Relaxed structures from a DFT study of atomic F adsorbed on Si-terminated IrSi(011) (axes b < a < c)

They can include metastable forms and reference structures, such as a clean host or a free molecule. Learned potentials proposed many of the starting structures, and made any amorphous part.

A slab (FIr48Si48), relaxed in rev-vdW-DF2 with the first 48 atoms held:
97
Lattice="13.176 0 0 -5.5698 11.9409 0 0 0 22.5" pbc="T T F"
Si 6.923 2.416 6
Si -0.296 2.818 6
Si 2.237 5.401 6
Si 8.194 5.803 6
Si -2.449 8.386 6
Si 3.507 8.788 6
Si 6.04 11.371 6
Si -1.179 11.774 6
Ir 0.398 0.6 6.788
Ir 4.62 2.107 6.788
Ir 8.888 3.585 6.788
Ir -0.066 5.092 6.788
Ir 4.201 6.571 6.788
Ir 8.423 8.078 6.788
Ir -0.485 9.556 6.788
Ir 3.737 11.063 6.788
Ir 6.696 0.194 7.05
Ir 10.963 1.672 7.05
Ir 2.009 3.179 7.05
Ir 6.277 4.657 7.05
Ir -2.677 6.164 7.05
Ir 1.59 7.643 7.05
Ir 5.812 9.15 7.05
Ir -3.096 10.628 7.05
Si 2.703 0.961 7.837
Si 8.66 1.364 7.837
Si 11.193 3.947 7.837
Si 3.973 4.349 7.837
Si 6.506 6.932 7.837
Si -0.713 7.334 7.837
Si 1.82 9.917 7.837
Si 7.777 10.319 7.837
Si 12.434 0.724 8.916
Si 5.215 1.126 8.916
Si 7.747 3.709 8.916
Si 0.528 4.111 8.916
Si 3.061 6.694 8.916
Si 9.018 7.096 8.916
Si -1.625 9.68 8.916
Si 4.331 10.082 8.916
Ir 10.131 0.415 9.704
Ir 1.222 1.894 9.704
Ir 5.444 3.401 9.704
Ir 9.712 4.879 9.704
Ir 0.758 6.386 9.704
Ir 5.025 7.864 9.704
Ir -3.929 9.371 9.704
Ir 0.339 10.849 9.704
Ir 7.518 1.502 9.905
Ir -1.373 2.977 9.893
Ir 2.837 4.49 9.912
Ir 7.115 5.961 9.909
Ir -1.848 7.473 9.913
Ir 2.424 8.94 9.904
Ir 6.639 10.462 9.907
Ir -2.259 11.933 9.911
Si 3.509 2.274 10.746
Si 9.508 2.648 10.722
Si -1.175 5.255 10.75
Si 4.818 5.638 10.743
Si 7.319 8.244 10.74
Si 2.635 11.227 10.737
Si -4.556 11.609 10.738
Si 0.13 8.623 10.752
Si 0.119 2.16 11.878
Si 6.138 2.501 11.877
Si 8.61 5.134 11.888
Si 1.458 5.497 11.886
Si 3.913 8.122 11.881
Si -3.219 8.474 11.885
Si -0.765 11.112 11.887
Si 5.226 11.48 11.919
Ir 10.985 1.87 12.53
Ir 6.871 0.29 12.561
Ir 2.168 3.284 12.602
Ir 6.301 4.843 12.579
Ir -2.522 6.259 12.603
Ir 1.61 7.836 12.596
Ir 5.971 9.253 12.571
Ir -3.076 10.819 12.583
Ir 4.204 1.358 12.807
Ir 8.373 2.862 12.763
Ir -0.48 4.345 12.814
Ir 3.698 5.88 12.809
Ir 8.01 7.328 12.804
Ir -0.989 8.874 12.818
Ir 3.323 10.314 12.775
Ir 7.488 11.85 12.793
Si 1.862 1.066 13.414
Si 4.423 3.642 13.414
Si 10.35 4.021 13.413
Si -0.27 6.628 13.414
Si 5.677 7.04 13.407
Si 8.219 9.615 13.403
Si 0.998 10.038 13.425
Si 9.095 0.661 13.609
F 9.255 0.623 15.22

A slab (FIr48Si48), relaxed in rev-vdW-DF2 with the first 48 atoms held:
97
Lattice="13.176 0 0 -5.5698 11.9409 0 0 0 22.5" pbc="T T F"
Si 6.923 2.416 6
Si -0.296 2.818 6
Si 2.237 5.401 6
Si 8.194 5.803 6
Si -2.449 8.386 6
Si 3.507 8.788 6
Si 6.04 11.371 6
Si -1.179 11.774 6
Ir 0.398 0.6 6.788
Ir 4.62 2.107 6.788
Ir 8.888 3.585 6.788
Ir -0.066 5.092 6.788
Ir 4.201 6.571 6.788
Ir 8.423 8.078 6.788
Ir -0.485 9.556 6.788
Ir 3.737 11.063 6.788
Ir 6.696 0.194 7.05
Ir 10.963 1.672 7.05
Ir 2.009 3.179 7.05
Ir 6.277 4.657 7.05
Ir -2.677 6.164 7.05
Ir 1.59 7.643 7.05
Ir 5.812 9.15 7.05
Ir -3.096 10.628 7.05
Si 2.703 0.961 7.837
Si 8.66 1.364 7.837
Si 11.193 3.947 7.837
Si 3.973 4.349 7.837
Si 6.506 6.932 7.837
Si -0.713 7.334 7.837
Si 1.82 9.917 7.837
Si 7.777 10.319 7.837
Si 12.434 0.724 8.916
Si 5.215 1.126 8.916
Si 7.747 3.709 8.916
Si 0.528 4.111 8.916
Si 3.061 6.694 8.916
Si 9.018 7.096 8.916
Si -1.625 9.68 8.916
Si 4.331 10.082 8.916
Ir 10.131 0.415 9.704
Ir 1.222 1.894 9.704
Ir 5.444 3.401 9.704
Ir 9.712 4.879 9.704
Ir 0.758 6.386 9.704
Ir 5.025 7.864 9.704
Ir -3.929 9.371 9.704
Ir 0.339 10.849 9.704
Ir 7.527 1.507 9.916
Ir -1.375 2.983 9.915
Ir 2.84 4.494 9.917
Ir 7.108 5.955 9.899
Ir -1.848 7.482 9.898
Ir 2.428 8.951 9.916
Ir 6.644 10.449 9.918
Ir -2.257 11.939 9.915
Si -1.159 5.264 10.742
Si 4.814 5.649 10.745
Si 3.514 2.279 10.757
Si 9.506 2.657 10.754
Si 7.361 8.197 10.827
Si 0.134 8.626 10.754
Si 2.633 11.234 10.753
Si -4.556 11.611 10.75
Si 8.588 5.208 11.85
Si 0.133 2.195 11.888
Si 6.159 2.532 11.881
Si 1.467 5.529 11.888
Si 3.936 8.15 11.881
Si -3.24 8.528 11.886
Si -0.745 11.147 11.883
Si 5.285 11.493 11.876
Ir -2.494 6.318 12.517
Ir 6.882 0.331 12.617
Ir 11.001 1.901 12.61
Ir 2.185 3.321 12.617
Ir 6.303 4.883 12.566
Ir 1.633 7.866 12.615
Ir 6.017 9.268 12.575
Ir -3.057 10.85 12.6
Ir 4.225 1.391 12.829
Ir 8.392 2.947 12.815
Ir -0.478 4.383 12.833
Ir 3.706 5.904 12.822
Ir -0.984 8.897 12.817
Ir 3.355 10.34 12.814
Ir 7.511 11.885 12.82
Ir 8.04 7.388 13.113
Si 9.13 0.693 13.416
Si 1.887 1.105 13.419
Si 4.437 3.674 13.441
Si 10.362 4.103 13.39
Si -0.249 6.663 13.431
Si 5.68 7.071 13.429
Si 1.007 10.055 13.412
Si 8.24 9.692 13.489
F 8.745 6.328 14.714
